Relaxed structures: Cmcm Pd3Te2(010) on C2/c Lu2SiO5(11-1)

5 cells of Pd3Te2(010) on 2 of Lu2SiO5(11-1), with [001] along [1-10]; the film is strained by −1.8% and −4.2% in the plane and +4.0% along its normal. The learned potential PET-MAD placed the film on the substrate, for up to three pairs of terminations. DFT then relaxed up to 6 Å on each side of the interface, with the rest of the substrate held and the rest of the film rigid, and the same atoms of each slab alone.

The interface (64 Lu, 160 O, 60 Pd, 32 Si and 40 Te atoms), relaxed in r2SCAN+rVV10:
356
Lattice="7.7949 0 0 -0.3362 18.6255 0 0 0 50.4" pbc="T T F"
O 3.351 8.347 7.281
O 3.183 17.66 7.281
O 0.935 3.575 7.436
O 0.766 12.887 7.436
Lu 3.955 6.334 7.649
Lu 3.787 15.647 7.649
O 0.487 0.863 7.984
O 0.319 10.176 7.984
O 2.917 1.814 8.139
O 5.238 4.662 8.054
Lu 1.32 8.329 8.127
O 2.749 11.126 8.139
O 5.07 13.974 8.054
Lu 1.152 17.641 8.127
Si 1.365 2.218 8.194
Si 1.197 11.531 8.194
O 2.158 6.203 8.578
O 1.99 15.516 8.578
Lu 4.29 0.449 8.817
Lu 4.122 9.761 8.817
Lu 0.434 4.937 8.944
O 7.358 7.1 8.876
Lu 0.266 14.249 8.944
O 7.19 16.413 8.876
O 4.708 7.141 9.427
O 4.54 16.454 9.427
O 5.321 2.286 9.463
Si 5.157 3.9 9.468
O 5.153 11.598 9.463
Si 4.989 13.213 9.468
O 1.047 2.714 9.794
O 0.879 12.027 9.794
Si 6.204 7.616 9.911
O 2.409 8.711 9.901
Si 6.036 16.929 9.911
O 2.24 18.023 9.901
O 6.014 9.218 9.996
O 5.846 18.531 9.996
O 6.543 4.283 10.318
O 6.375 13.596 10.318
O 3.869 4.375 10.366
O 3.701 13.687 10.366
Lu 7.049 1.829 10.772
Lu 3.077 6.433 10.816
Lu 6.881 11.141 10.772
Lu 2.909 15.745 10.816
O 1.301 5.29 11.006
O 1.133 14.603 11.006
O 6.37 7.039 11.42
Si 2.051 9.252 11.41
O 6.202 16.352 11.42
Si 1.883 18.565 11.41
Lu 2.283 3.304 11.503
Lu 2.115 12.617 11.503
O 0.656 0.202 11.622
O 3.123 1.267 11.611
O 0.488 9.514 11.622
O 2.954 10.58 11.611
Lu 7.297 5.178 12.161
Lu 7.129 14.491 12.161
O 2.678 8.057 12.306
O 2.51 17.37 12.306
O 0.356 3.135 12.457
O 0.188 12.448 12.457
O 6.133 1.327 12.697
O 5.965 10.64 12.697
O 3.627 5.735 12.877
O 3.459 15.048 12.877
Lu 6.776 8.572 12.972
Lu 6.607 17.884 12.972
O 3.398 3.175 13.491
O 5.827 4.277 13.53
O 3.23 12.488 13.491
O 5.659 13.589 13.53
Lu 4.197 1.124 13.555
O 0.074 6.772 13.617
Lu 4.029 10.437 13.555
O -0.094 16.085 13.617
Si 4.251 4.528 13.768
Si 4.083 13.841 13.768
O 4.987 8.494 14.12
O 4.818 17.807 14.12
Lu 7.171 2.655 14.293
Lu 7.003 11.968 14.293
Lu 3.224 7.341 14.361
Lu 3.056 16.654 14.361
O 2.568 0.094 14.626
O 2.4 9.407 14.626
O 7.661 0.177 14.834
O 7.493 9.49 14.834
O 0.272 4.577 15.075
Si 0.128 6.194 15.133
O 0.103 13.89 15.075
Si -0.04 15.507 15.133
O 5.318 1.778 15.327
O 3.912 5.032 15.294
O 5.15 11.091 15.327
O 3.744 14.345 15.294
Si 1.307 0.616 15.488
O 1.164 2.233 15.546
Si 1.139 9.928 15.488
O 0.996 11.546 15.546
O 1.569 6.633 15.787
O 1.401 15.946 15.787
O 6.662 6.716 15.995
O 6.494 16.029 15.995
Lu 2.059 4.154 16.328
Lu 5.838 8.781 16.26
Lu 1.891 13.467 16.328
Lu 5.669 18.094 16.26
O 4.075 7.629 16.501
O 3.907 16.942 16.501
Si 4.979 2.282 16.853
Si 4.811 11.594 16.853
O 1.362 0.038 17.005
O 1.194 9.351 17.005
O 3.403 2.534 17.091
O 5.832 3.635 17.13
Lu 5.033 5.686 17.067
O 3.235 11.846 17.091
O 5.664 12.948 17.13
Lu 4.865 14.999 17.067
Lu 2.286 7.551 17.649
Lu 2.118 16.864 17.649
O 5.603 1.075 17.744
O 5.435 10.387 17.744
O 3.097 5.482 17.924
O 2.929 14.795 17.924
O 1.102 3.691 18.162
O 0.934 13.003 18.162
O 6.391 8.098 18.342
O 6.223 17.411 18.342
Lu 1.913 1.622 18.437
Lu 1.744 10.935 18.437
Lu 6.961 3.487 19.019
O 6.162 5.538 18.956
O 0.796 6.64 18.995
Lu 6.793 12.8 19.019
O 5.994 14.851 18.956
O 0.627 15.952 18.995
O 2.837 9.135 19.081
O 2.669 18.448 19.081
Si 7.014 6.891 19.233
Si 6.846 16.204 19.233
O 0.123 1.544 19.585
O -0.045 10.857 19.585
Lu 6.156 0.392 19.826
Lu 2.14 5.019 19.757
Lu 5.988 9.704 19.826
Lu 1.972 14.331 19.757
O 5.332 2.457 20.091
O 5.163 11.77 20.091
O 2.63 2.54 20.299
O 2.462 11.853 20.299
O 3.035 6.94 20.54
O 2.867 16.253 20.54
Si 2.892 8.557 20.598
Si 2.724 17.87 20.598
O 0.287 4.141 20.791
O 6.676 7.395 20.759
O 0.119 13.454 20.791
O 6.508 16.708 20.759
Si 4.071 2.979 20.953
O 3.927 4.596 21.011
Si 3.903 12.291 20.953
O 3.759 13.909 21.011
O 4.333 8.996 21.252
O 4.165 18.309 21.252
O 1.631 9.079 21.46
O 1.463 18.392 21.46
Lu 0.974 1.832 21.725
Lu 0.806 11.145 21.725
Lu 4.822 6.518 21.793
Lu 4.654 15.83 21.793
O 7.007 0.679 21.966
O 6.839 9.992 21.966
Si -0.052 4.645 22.317
Si -0.22 13.957 22.317
O 4.125 2.401 22.469
Lu 0.002 8.049 22.531
O 3.957 11.714 22.469
Lu -0.166 17.362 22.531
O 6.167 4.897 22.556
O 0.801 5.998 22.595
O 5.999 14.209 22.556
O 0.633 15.311 22.595
Lu 5.218 0.601 23.114
Lu 5.05 9.914 23.114
O 0.571 3.438 23.209
O 0.403 12.751 23.209
O 5.854 7.839 23.406
O 5.692 17.161 23.391
O 3.898 6.016 23.648
O 3.681 15.36 23.625
O 1.358 10.451 23.738
O 1.512 1.139 23.779
Lu 4.736 3.989 23.943
Lu 4.509 13.305 23.868
Lu 1.94 5.825 24.445
O 1.162 7.883 24.406
O 3.389 18.299 24.43
O 3.556 9.026 24.48
O 5.603 11.529 24.525
Lu 1.744 15.159 24.516
O 0.94 17.218 24.451
O 5.76 2.148 24.591
Si 1.975 9.261 24.645
Si 1.823 18.564 24.653
O 2.685 13.189 25.019
O 2.9 3.856 25.056
Lu 4.72 16.662 25.237
Lu 1.104 2.744 25.267
Lu 4.917 7.433 25.336
Lu 0.902 12.03 25.257
O 0.328 4.817 25.558
O 0.148 14.112 25.596
O 5.245 14.154 25.74
O 5.964 9.33 25.85
O 5.457 4.869 25.891
Si 5.644 10.915 26.028
Si 5.819 1.591 26.121
O 1.521 9.851 26.118
O 5.594 18.596 26.098
O 1.839 0.465 26.171
O 3.025 6.333 26.229
O 2.945 15.722 26.279
O 6.466 16.231 26.441
Si 6.925 5.311 26.545
Si 6.667 14.62 26.462
O 6.75 6.931 26.597
O 7.3 2.028 26.698
O 7.039 11.432 26.728
O 4.307 11.312 26.858
O 4.576 2.177 26.992
Lu 3.505 13.458 27.015
Lu 3.639 4.273 27.09
Lu -0.238 18.043 27.168
Lu 7.629 8.865 27.25
O 3.928 8.364 27.433
O 1.838 12.231 27.441
O 2.047 2.973 27.533
Si 2.894 7.124 27.676
Si 2.482 16.165 27.841
O 0.913 16.467 27.835
Lu 2.972 0.895 27.947
Lu 2.643 10.131 27.91
O 6.692 13.963 27.94
O 7.203 4.595 27.983
O 1.5 7.838 27.986
O 3.307 17.52 28.192
Lu 0.082 12.235 28.52
Lu 0.308 2.669 28.554
O 2.935 14.794 28.616
O 1.01 0.694 28.685
O 3.321 5.904 28.658
O 0.631 10.235 28.784
Te 5.612 0.622 29.754
Te 5.564 4.301 29.788
Te 5.681 8.34 29.794
Te 4.856 11.945 29.84
Te 5.9 15.572 29.774
Pd 3.634 6.825 30.755
Pd 3.826 14.231 30.825
Pd 3.993 2.399 30.932
Pd 4.006 17.171 30.916
Pd 3.895 9.81 31.038
Pd 6.828 10.45 31.016
Pd 6.829 17.607 31.138
Pd 6.83 2.467 31.21
Pd 6.471 6.305 31.248
Pd 6.606 13.454 31.213
Te 3.272 4.556 32.19
Pd 1.433 13.598 32.466
Pd 1.621 2.437 32.556
Pd 1.4 6.414 32.588
Pd 1.508 10.122 32.636
Te 7.328 8.325 32.725
Pd 1.364 17.76 32.651
Te 7.405 15.589 32.787
Te 3.104 15.69 32.895
Te 7.455 4.443 32.988
Te 3.418 8.089 33.049
Te 3.407 11.919 33.014
Te 3.679 0.809 33.14
Te 7.423 0.75 33.214
Te 7.283 11.903 33.255
Pd 5.34 9.959 33.588
Pd 5.215 14.151 33.629
Pd 5.214 17.291 33.568
Pd 5.234 3.022 33.651
Pd 5.131 5.842 33.662
Pd 2.778 13.72 35.114
Pd 2.952 2.543 35.188
Pd 0.139 2.585 35.208
Pd 0.028 6.323 35.179
Pd 2.855 6.365 35.206
Pd 0.003 9.956 35.224
Pd 2.852 10.127 35.206
Pd -0.061 13.784 35.193
Pd -0.141 17.44 35.217
Pd 2.704 17.556 35.172
Te 5.445 2.591 36.248
Te 5.378 6.316 36.248
Te 5.311 10.041 36.248
Te 5.244 13.766 36.248
Te 5.176 17.491 36.248
Te 1.58 0.725 36.519
Te 1.513 4.45 36.519
Te 1.446 8.175 36.519
Te 1.379 11.9 36.519
Te 1.311 15.626 36.519
Pd 4.049 0.709 37.553
Pd 6.903 0.749 37.552
Pd 3.982 4.434 37.553
Pd 6.836 4.474 37.552
Pd 3.914 8.159 37.553
Pd 6.769 8.2 37.552
Pd 3.847 11.884 37.553
Pd 6.702 11.925 37.552
Pd 3.78 15.609 37.553
Pd 6.635 15.65 37.552
Pd 1.58 0.723 39.138
Pd 1.513 4.448 39.138
Pd 1.445 8.173 39.138
Pd 1.378 11.898 39.138
Pd 1.311 15.623 39.138
Te 3.534 2.581 39.836
Te 7.356 2.593 39.835
Te 3.467 6.306 39.836
Te 7.289 6.319 39.835
Te 3.4 10.031 39.836
Te 7.221 10.044 39.835
Te 3.332 13.756 39.836
Te 7.154 13.769 39.835
Te 3.265 17.482 39.836
Te 7.087 17.494 39.835
Pd 5.477 0.725 40.059
Pd 5.41 4.45 40.059
Pd 5.343 8.175 40.059
Pd 5.275 11.9 40.059
Pd 5.208 15.625 40.059
Pd 0.22 0.728 41.667
Pd 2.952 0.721 41.668
Pd 2.885 4.446 41.668
Pd 0.153 4.454 41.667
Pd 0.086 8.179 41.667
Pd 2.818 8.171 41.668
Pd 0.019 11.904 41.667
Pd 2.75 11.896 41.668
Pd -0.049 15.629 41.667
Pd 2.683 15.621 41.668
Te 1.55 2.589 43.126
Te 1.482 6.314 43.126
Te 1.415 10.039 43.126
Te 1.348 13.764 43.126
Te 1.281 17.489 43.126

The strained slab of Cmcm Pd3Te2(010) alone (60 Pd and 40 Te atoms), relaxed in r2SCAN+rVV10:
100
Lattice="7.7949 0 0 -0.3362 18.6255 0 0 0 26.88" pbc="T T F"
Te 5.511 0.73 6.694
Te 5.247 4.463 6.694
Te 5.506 8.173 6.688
Te 5.1 11.87 6.691
Te 5.253 15.604 6.696
Pd 4.049 2.527 8.121
Pd 6.786 2.662 8.129
Pd 6.731 6.21 8.122
Pd 3.99 6.44 8.122
Pd 3.925 9.895 8.125
Pd 6.663 10.145 8.123
Pd 6.587 13.65 8.124
Pd 3.848 13.806 8.123
Pd 3.795 17.486 8.128
Pd 6.532 17.487 8.121
Pd 1.536 2.549 9.648
Pd 1.452 6.339 9.623
Pd 1.338 13.724 9.628
Pd 1.244 17.515 9.643
Pd 1.389 10.021 9.657
Te 3.378 4.47 9.855
Te 7.295 8.167 9.871
Te 3.28 11.876 9.885
Te 7.199 15.587 9.897
Te 3.498 0.712 10.012
Te 7.416 0.731 9.953
Te 7.401 4.436 10.037
Te 3.181 15.638 9.978
Te 3.349 8.171 10.094
Te 7.237 11.891 10.069
Pd 5.405 2.643 10.688
Pd 5.359 6.252 10.689
Pd 5.294 10.034 10.691
Pd 5.212 13.8 10.687
Pd 5.175 17.417 10.687
Pd 0.122 2.55 12.254
Pd 2.936 2.606 12.259
Pd 0.047 6.302 12.25
Pd 2.862 6.321 12.253
Pd -0.02 10.003 12.26
Pd 2.796 10.069 12.261
Pd -0.079 13.746 12.251
Pd 2.735 13.774 12.253
Pd -0.157 17.47 12.256
Pd 2.656 17.511 12.255
Te 5.422 2.588 13.299
Te 5.355 6.313 13.299
Te 5.288 10.038 13.299
Te 5.221 13.764 13.299
Te 5.153 17.489 13.299
Te 1.557 0.723 13.571
Te 1.49 4.448 13.571
Te 1.423 8.173 13.571
Te 1.355 11.898 13.571
Te 1.288 15.623 13.571
Pd 4.026 0.706 14.604
Pd 6.88 0.747 14.604
Pd 3.958 4.431 14.604
Pd 6.813 4.472 14.604
Pd 3.891 8.156 14.604
Pd 6.746 8.197 14.604
Pd 3.824 11.882 14.604
Pd 6.678 11.922 14.604
Pd 3.757 15.607 14.604
Pd 6.611 15.647 14.604
Pd 1.557 0.72 16.189
Pd 1.489 4.445 16.189
Pd 1.422 8.17 16.189
Pd 1.355 11.895 16.189
Pd 1.288 15.62 16.189
Te 3.511 2.578 16.887
Te 7.333 2.591 16.887
Te 3.444 6.303 16.887
Te 7.265 6.316 16.887
Te 3.376 10.029 16.887
Te 7.198 10.041 16.887
Te 3.309 13.754 16.887
Te 7.131 13.766 16.887
Te 3.242 17.479 16.887
Te 7.064 17.491 16.887
Pd 5.454 0.722 17.11
Pd 5.386 4.447 17.11
Pd 5.319 8.172 17.11
Pd 5.252 11.898 17.11
Pd 5.185 15.623 17.11
Pd 0.197 0.726 18.719
Pd 2.929 0.718 18.719
Pd 2.862 4.443 18.719
Pd 0.13 4.451 18.719
Pd 0.063 8.176 18.719
Pd 2.794 8.168 18.719
Pd -0.005 11.901 18.719
Pd 2.727 11.893 18.719
Pd -0.072 15.626 18.719
Pd 2.66 15.619 18.719
Te 1.527 2.586 20.177
Te 1.459 6.311 20.177
Te 1.392 10.037 20.177
Te 1.325 13.762 20.177
Te 1.258 17.487 20.177
